Relaxed surfaces of Mo3O16ZnMn2BeGa4 (P3m1)

Miller indices refer to the conventional cell with roughly a = 5.8 Å, c = 9.9 Å. A slab's termination, or an adsorbate's site, needn't be the most stable one. Unless it was free, the lattice is the bulk crystal's, which may come from another functional.

A (0001) slab (4 Be, 16 Ga, 8 Mn, 12 Mo, 64 O and 4 Zn atoms), relaxed in r2SCAN with the first 54 atoms held:
108
Lattice="5.8114 0 0 0 10.0657 0 0 0 33.3001" pbc="T T F"
Mn 2.906 1.679 12.383
Mn 0 6.712 12.383
Be 0 3.357 12.574
Be 2.906 8.389 12.574
O 1.286 2.614 13.244
O 4.526 2.614 13.244
O 0 4.842 13.244
O 1.62 7.647 13.244
O 4.191 7.647 13.244
O 2.906 9.874 13.244
O 0 0.001 13.489
O 2.906 5.034 13.489
Ga 0 1.712 14.498
Ga 1.424 4.179 14.498
Ga 4.387 4.179 14.498
Ga 2.906 6.745 14.498
Ga 1.482 9.212 14.498
Ga 4.33 9.212 14.498
O 0 3.357 15.468
O 2.906 8.39 15.468
O 1.393 0.806 15.614
O 4.418 0.806 15.614
O 2.906 3.425 15.614
O 1.513 5.839 15.614
O 4.299 5.839 15.614
O 0 8.458 15.614
Ga 2.906 1.679 16.227
Ga 0 6.712 16.227
Mn 0 0.001 17.073
Mn 2.906 5.034 17.073
O 0 1.744 18.133
O 1.398 4.163 18.133
O 4.413 4.163 18.133
O 2.906 6.777 18.133
O 1.508 9.196 18.133
O 4.304 9.196 18.133
O 2.906 1.679 18.164
O 0 6.712 18.164
Mo 1.272 2.622 19.319
Mo 4.539 2.622 19.319
Mo 0 4.826 19.318
Mo 1.633 7.655 19.319
Mo 4.178 7.655 19.319
Mo 2.906 9.858 19.318
O 1.538 0.889 20.399
O 4.273 0.889 20.399
O 2.906 3.258 20.4
O 1.368 5.922 20.399
O 4.444 5.922 20.399
O 0 8.291 20.4
O 0 3.357 20.756
O 2.906 8.389 20.756
Zn 0 0.001 21.331
Zn 2.906 5.034 21.331
Mn 0 0.001 7.597
Mn 2.906 5.033 7.596
O 0 1.78 8.27
O 1.368 4.146 8.265
O 4.444 4.146 8.265
O 2.906 6.813 8.27
O 1.538 9.179 8.265
O 4.274 9.179 8.265
O 2.906 1.682 8.565
O 0 6.714 8.565
Mo 1.292 2.615 9.535
Mo 4.519 2.615 9.535
Mo 0 4.849 9.534
Mo 1.614 7.648 9.535
Mo 4.198 7.648 9.535
Mo 2.906 9.881 9.534
O 1.513 0.882 10.615
O 4.298 0.882 10.615
O 2.906 3.293 10.612
O 1.393 5.915 10.615
O 4.419 5.915 10.615
O 0 8.325 10.611
O 0 3.36 10.964
O 2.906 8.393 10.964
Zn 0 0.007 11.57
Zn 2.906 5.04 11.57
Mn 2.906 1.663 22.159
Mn 0 6.696 22.159
Be 0 3.328 22.368
Be 2.906 8.361 22.368
O 1.303 2.559 22.987
O 4.508 2.559 22.987
O 0 4.817 23.001
O 1.602 7.592 22.987
O 4.209 7.592 22.987
O 2.906 9.85 23.001
O 2.906 4.997 23.234
O 0 10.03 23.234
Ga 0 1.639 24.326
Ga 1.446 4.157 24.319
Ga 4.366 4.157 24.319
Ga 2.906 6.672 24.326
Ga 1.46 9.19 24.319
Ga 4.351 9.19 24.319
O 0 3.312 25.212
O 2.906 8.345 25.212
O 1.39 0.763 25.328
O 4.421 0.763 25.328
O 2.906 3.39 25.314
O 1.515 5.796 25.328
O 4.296 5.796 25.328
O 0 8.423 25.314
Ga 2.906 1.641 25.499
Ga 0 6.674 25.499

A (11-20) slab (4 Be, 16 Ga, 8 Mn, 12 Mo, 64 O and 4 Zn atoms), relaxed in r2SCAN:
108
Lattice="9.7833 0 0 -0.0008 10.0657 0 0 0 26.3732" pbc="T T F"
O 9.296 5.887 7.232
O 6.042 4.281 7.304
O 1.22 9.019 7.321
O 3.835 7.158 7.506
Ga 5.045 5.706 7.659
Mo 0.118 7.693 7.74
O 8.53 8.484 8.717
Zn 2.032 0.081 8.785
O 6.243 1.619 8.807
Ga 6.7 3.408 8.769
Be 3.003 6.536 8.781
O 3.944 9.953 8.804
Mn 7.432 0.084 8.893
O 3.622 5.045 8.856
O 1.4 6.701 8.881
Ga 4.724 8.275 8.905
O 1.259 1.892 8.964
Mn 2.69 3.32 8.999
O 8.595 3.548 9.002
Mo 9.626 5.315 9.034
O 5.918 6.763 8.953
Ga 4.962 0.883 10.114
O 1.088 4.27 10.147
O 3.605 7.303 10.139
O 8.363 6.022 10.202
Mo 9.754 7.515 10.17
O 6.058 9.217 10.153
O 8.638 0.887 10.273
Mo 0.01 2.406 10.387
O 3.717 2.385 10.416
O 6.025 4.233 10.361
Ga 4.949 5.874 10.381
O 1.082 9.222 10.382
O 5.911 1.622 11.649
Mo 0.008 0.235 11.735
O 3.691 0.152 11.686
Be 3.035 1.626 11.704
O 1.433 1.693 11.729
Ga 4.973 3.276 11.732
O 8.668 3.374 11.69
O 1.043 6.834 11.743
Ga 6.665 8.375 11.697
O 8.597 8.427 11.746
O 3.93 4.988 11.792
Mn 7.492 5.021 11.763
Zn 2.007 5.091 11.781
O 6.039 6.639 11.81
Mn 2.825 8.38 11.765
O 3.701 2.378 12.99
Mo 9.756 2.428 12.976
Ga 4.948 0.791 13.06
O 8.558 0.914 13.1
O 1.072 9.205 13.104
O 6.064 4.192 13.152
O 6.064 9.225 13.222
O 1.072 4.172 13.271
Ga 4.947 5.824 13.314
O 8.557 5.947 13.274
O 3.7 7.411 13.384
Mo 9.756 7.461 13.398
Zn 2.007 0.058 14.593
O 6.039 1.606 14.564
O 1.043 1.801 14.632
Mn 2.826 3.347 14.609
O 8.597 3.394 14.627
Mo 0.007 5.268 14.639
O 1.432 6.726 14.646
Ga 4.972 8.309 14.642
O 3.93 10.021 14.581
Mn 7.491 10.053 14.61
Ga 6.665 3.342 14.677
O 3.69 5.185 14.687
Be 3.035 6.659 14.67
O 5.91 6.654 14.725
O 8.667 8.407 14.683
Ga 4.949 0.841 15.993
O 1.082 4.189 15.992
Mo 0.009 7.439 15.987
O 3.716 7.418 15.958
O 6.024 9.265 16.013
O 8.637 5.92 16.1
O 8.363 0.989 16.172
O 3.605 2.27 16.235
Mo 9.754 2.482 16.204
O 6.057 4.184 16.221
O 1.087 9.302 16.227
Ga 4.961 5.915 16.259
Mo 9.625 0.282 17.34
O 5.918 1.731 17.421
O 1.258 6.924 17.41
Mn 2.689 8.353 17.374
O 8.594 8.581 17.372
O 3.622 0.012 17.518
O 1.4 1.668 17.493
Ga 4.724 3.242 17.469
Mn 7.431 5.117 17.481
Be 3.003 1.503 17.593
O 3.943 4.92 17.57
Zn 2.031 5.114 17.589
O 6.241 6.652 17.567
Ga 6.699 8.441 17.605
O 8.53 3.451 17.657
Mo 0.117 2.66 18.634
Ga 5.045 0.674 18.715
O 3.835 2.125 18.868
O 9.296 0.854 19.142
O 1.22 3.986 19.053
O 6.041 9.314 19.07

A (0001) slab (4 Be, 16 Ga, 8 Mn, 12 Mo, 64 O and 4 Zn atoms), relaxed in r2SCAN with the first 54 atoms held:
108
Lattice="5.8114 0 0 0 10.0657 0 0 0 33.311" pbc="T T F"
Mn 0 0 11.98
Mn 2.906 5.033 11.98
O 0 1.743 13.039
O 1.398 4.162 13.039
O 4.413 4.162 13.039
O 2.906 6.776 13.039
O 1.508 9.195 13.039
O 4.304 9.195 13.039
O 2.906 1.678 13.071
O 0 6.711 13.071
Mo 1.272 2.621 14.225
Mo 4.539 2.621 14.225
Mo 0 4.825 14.225
Mo 1.633 7.654 14.225
Mo 4.178 7.654 14.225
Mo 2.906 9.858 14.225
O 1.538 0.888 15.306
O 4.273 0.888 15.306
O 2.906 3.257 15.306
O 1.368 5.921 15.306
O 4.444 5.921 15.306
O 0 8.29 15.306
O 0 3.356 15.662
O 2.906 8.389 15.662
Zn 0 0.001 16.238
Zn 2.906 5.033 16.238
Mn 2.906 1.679 17.073
Mn 0 6.712 17.073
Be 0 3.357 17.264
Be 2.906 8.389 17.264
O 1.286 2.614 17.934
O 4.526 2.614 17.934
O 0 4.842 17.934
O 1.62 7.647 17.934
O 4.191 7.647 17.934
O 2.906 9.874 17.934
O 0 0.001 18.179
O 2.906 5.034 18.179
Ga 0 1.712 19.188
Ga 1.424 4.179 19.188
Ga 4.387 4.179 19.188
Ga 2.906 6.745 19.188
Ga 1.482 9.212 19.188
Ga 4.33 9.212 19.188
O 0 3.357 20.158
O 2.906 8.39 20.158
O 1.393 0.806 20.304
O 4.418 0.806 20.304
O 2.906 3.425 20.304
O 1.513 5.839 20.304
O 4.299 5.839 20.304
O 0 8.458 20.304
Ga 2.906 1.679 20.917
Ga 0 6.712 20.917
Be 0 3.36 7.53
Be 2.906 8.392 7.53
Mn 2.906 1.682 7.574
Mn 0 6.715 7.574
O 1.27 2.626 7.965
O 4.541 2.626 7.965
O 0 4.826 7.966
O 1.636 7.659 7.965
O 4.176 7.659 7.965
O 2.906 9.859 7.966
O 0 0.003 8.418
O 2.906 5.036 8.418
Ga 0 1.659 9.356
Ga 1.472 4.208 9.356
Ga 4.339 4.208 9.356
Ga 2.906 6.692 9.356
Ga 1.434 9.241 9.356
Ga 4.378 9.241 9.356
O 0 3.358 10.19
O 2.906 8.391 10.19
O 1.43 0.828 10.456
O 4.381 0.828 10.456
O 2.906 3.382 10.454
O 1.475 5.861 10.456
O 4.336 5.861 10.456
O 0 8.415 10.454
Ga 2.906 1.679 11.193
Ga 0 6.712 11.193
Mn 2.906 5.006 21.752
Mn 0 10.039 21.752
O 2.906 1.637 22.82
O 0 1.66 22.807
O 1.409 4.113 22.794
O 4.402 4.113 22.794
O 0 6.67 22.82
O 2.906 6.693 22.807
O 1.496 9.146 22.794
O 4.315 9.146 22.794
Mo 1.275 2.571 23.988
Mo 4.537 2.571 23.988
Mo 0 4.767 23.985
Mo 1.631 7.604 23.988
Mo 4.18 7.604 23.988
Mo 2.906 9.8 23.985
O 1.547 0.839 25.009
O 4.264 0.839 25.009
O 2.906 3.196 25.016
O 1.358 5.872 25.009
O 4.453 5.872 25.009
O 0 8.229 25.016
O 0 3.303 25.407
O 2.906 8.336 25.407
Zn 2.906 4.985 25.546
Zn 0 10.018 25.546

A (10-12) slab (4 Be, 16 Ga, 8 Mn, 12 Mo, 64 O and 4 Zn atoms, net moment 1.1 μB), relaxed in r2SCAN with the first 44 atoms held:
108
Lattice="5.8114 0 0 0 14.0374 0 0 0 28.652" pbc="T T F"
O 1.538 8.208 11.668
O 4.273 8.208 11.668
O 1.513 1.204 11.803
O 4.299 1.204 11.803
Ga 1.424 13.274 12.159
Ga 4.387 13.274 12.159
Mn 2.906 10.007 12.385
O 1.286 11.278 12.35
O 4.526 11.278 12.35
O 0 3.608 13.022
O 2.906 3.632 12.955
Zn 0 8.221 12.955
Mo 1.633 5.089 13.193
Mo 4.178 5.089 13.193
Mn 2.906 1.644 13.41
O 0 13.36 13.428
O 0 6.298 13.525
O 2.906 13.511 13.484
O 2.906 6.617 13.712
Ga 0 11.505 13.878
O 2.906 9.266 14.305
O 0 9.575 14.347
O 1.398 1.758 14.776
O 4.413 1.758 14.776
Be 2.906 7.734 14.86
Ga 2.906 12.686 15.141
Mo 0 3.06 15.165
O 1.368 4.599 15.176
O 4.444 4.599 15.176
O 1.393 11.633 15.31
O 4.418 11.633 15.31
Ga 1.482 9.664 15.666
Ga 4.33 9.664 15.666
Mn 0 6.398 15.892
O 1.62 7.669 15.858
O 4.191 7.669 15.858
O 0 0.023 16.462
O 2.906 -0.001 16.53
Zn 2.906 4.612 16.463
Mo 1.272 1.48 16.701
Mo 4.539 1.48 16.701
O 2.906 9.751 16.935
Mn 0 12.072 16.918
O 0 9.902 16.992
O 2.906 2.462 7.403
O 1.398 9.164 7.781
O 4.414 9.164 7.781
Be 2.906 1.01 7.93
Mo 0 10.415 8.274
O 1.254 11.984 8.341
O 4.558 11.984 8.341
O 1.391 4.756 8.382
O 4.421 4.756 8.382
Ga 2.906 5.646 8.608
Ga 1.559 2.903 8.74
Ga 4.252 2.903 8.74
O 1.567 0.801 8.758
O 4.244 0.801 8.758
Mn 0 13.438 8.809
Zn 2.906 11.844 9.326
O 0 7.304 9.381
O 2.906 7.246 9.499
Mo 1.277 8.765 9.638
Mo 4.534 8.765 9.638
Mn 0 5.329 9.841
O 0 2.968 9.863
O 2.906 2.859 10.05
O 2.906 9.94 10.085
O 0 10.245 10.261
Ga 2.906 0.998 10.402
O 0 12.918 10.82
O 2.906 13.187 10.84
O 1.508 5.372 11.258
O 4.303 5.372 11.258
Be 0 11.367 11.37
Ga 0 2.245 11.636
Mo 2.906 6.714 11.674
O 2.906 2.695 17.023
O 0 3.027 17.206
Ga 2.906 7.874 17.39
O 0 5.736 17.915
O 2.906 5.973 17.853
O 1.512 12.123 18.233
O 4.3 12.123 18.233
Be 0 4.183 18.306
O 1.533 1.004 18.72
O 4.278 1.004 18.72
Ga 0 9.148 18.664
Mo 2.906 13.505 18.706
O 1.489 8.079 18.869
O 4.322 8.079 18.869
Mn 2.906 2.759 19.199
O 1.328 4.027 19.298
O 4.484 4.027 19.298
Ga 1.459 6.061 19.299
Ga 4.353 6.061 19.299
O 0 10.542 19.935
Zn 0 1.038 20.134
Mo 1.561 11.96 20.094
Mo 4.251 11.96 20.094
Mn 2.906 8.475 20.363
O 2.906 6.48 20.465
O 2.906 10.543 20.513
O 0 5.883 20.621
Ga 0 4.009 20.723
O 0 13.078 20.653
O 2.906 13.386 20.73
O 0 2.394 21.416

A (01-12) slab (4 Be, 16 Ga, 8 Mn, 12 Mo, 64 O and 4 Zn atoms, net moment 0.3 μB), relaxed in r2SCAN with the first 40 atoms held:
108
Lattice="5.8114 0 0 0 14.0362 0 0 0 28.1314" pbc="T T F"
Ga 0 4.986 11.7
O 1.393 3.558 11.869
O 4.418 3.558 11.869
Zn 2.906 9.424 11.9
O 1.368 10.71 11.85
O 4.444 10.71 11.85
Mo 1.633 12.706 12.283
Mo 4.178 12.706 12.283
Mn 0 1.964 12.354
O 1.508 0.601 12.507
O 4.304 0.601 12.507
Ga 2.906 3.757 12.917
O 0 8.104 12.982
O 2.906 8.072 13.292
Ga 1.424 6.755 13.419
Ga 4.387 6.755 13.419
O 0 5.489 13.542
O 0 12.408 13.501
O 2.906 5.437 13.694
Mn 0 10.045 13.669
Mo 2.906 0.25 13.819
O 2.906 12.231 13.826
O 2.906 2.407 14.306
O 0 2.476 14.328
O 1.62 10.116 14.938
O 4.191 10.116 14.938
Be 2.906 11.115 14.975
Ga 2.906 8.595 15.208
O 1.538 0.283 15.358
O 4.273 0.283 15.358
O 1.513 7.167 15.377
O 4.299 7.167 15.377
Zn 0 13.033 15.407
Mo 1.272 2.279 15.791
Mo 4.539 2.279 15.791
Mn 2.906 5.573 15.862
O 1.398 4.21 16.015
O 4.413 4.21 16.015
Ga 0 7.366 16.425
O 2.906 11.713 16.49
O 0 8.911 7.462
O 2.906 9.356 7.648
O 1.653 2.718 7.989
O 4.159 2.718 7.989
Be 2.906 3.63 8.04
Ga 2.906 1.274 8.399
O 1.618 13.834 8.472
O 4.193 13.834 8.472
O 1.573 7.112 8.757
O 4.239 7.112 8.757
Mo 1.367 9.142 8.781
Mo 4.445 9.142 8.781
Mn 2.906 12.457 8.808
Zn 0 6.067 8.865
O 1.49 11.135 9.005
O 4.322 11.135 9.005
Ga 0 0.115 9.352
O 2.906 4.514 9.387
O 0 4.422 9.817
Ga 1.467 3.105 9.888
Ga 4.344 3.105 9.888
Mn 2.906 6.546 10.022
O 2.906 8.863 10.088
O 0 1.764 10.214
O 2.906 1.873 10.209
O 0 8.701 10.313
Mo 0 10.751 10.287
O 0 12.845 10.818
O 2.906 12.872 10.833
O 1.33 6.518 11.39
O 4.481 6.518 11.39
Be 0 7.563 11.435
O 0 11.696 16.794
Ga 1.487 10.384 16.939
Ga 4.324 10.384 16.939
O 2.906 1.966 17.009
O 2.906 9.106 17.062
Mn 2.906 13.651 17.141
O 0 9.052 17.188
O 0 1.809 17.338
Mo 0 3.861 17.309
O 0 5.986 17.804
O 2.906 6.035 17.858
O 1.269 13.751 18.436
O 4.542 13.751 18.436
Be 0 0.724 18.504
Ga 0 12.206 18.723
Zn 2.906 2.496 18.95
O 1.408 3.829 18.855
O 4.403 3.829 18.855
O 1.367 10.811 18.904
O 4.444 10.811 18.904
Mo 1.637 5.874 19.336
Mo 4.175 5.874 19.336
Mn 0 9.296 19.295
O 1.334 7.826 19.58
O 4.477 7.826 19.58
O 0 1.353 20.06
Ga 2.906 10.704 20.176
Ga 1.53 13.904 20.341
Ga 4.281 13.904 20.341
O 2.906 1.191 20.402
Mn 0 3.297 20.359
O 0 5.35 20.458
Mo 2.906 7.642 20.614
O 0 12.837 20.649
O 2.906 12.613 20.684
O 2.906 5.577 20.907
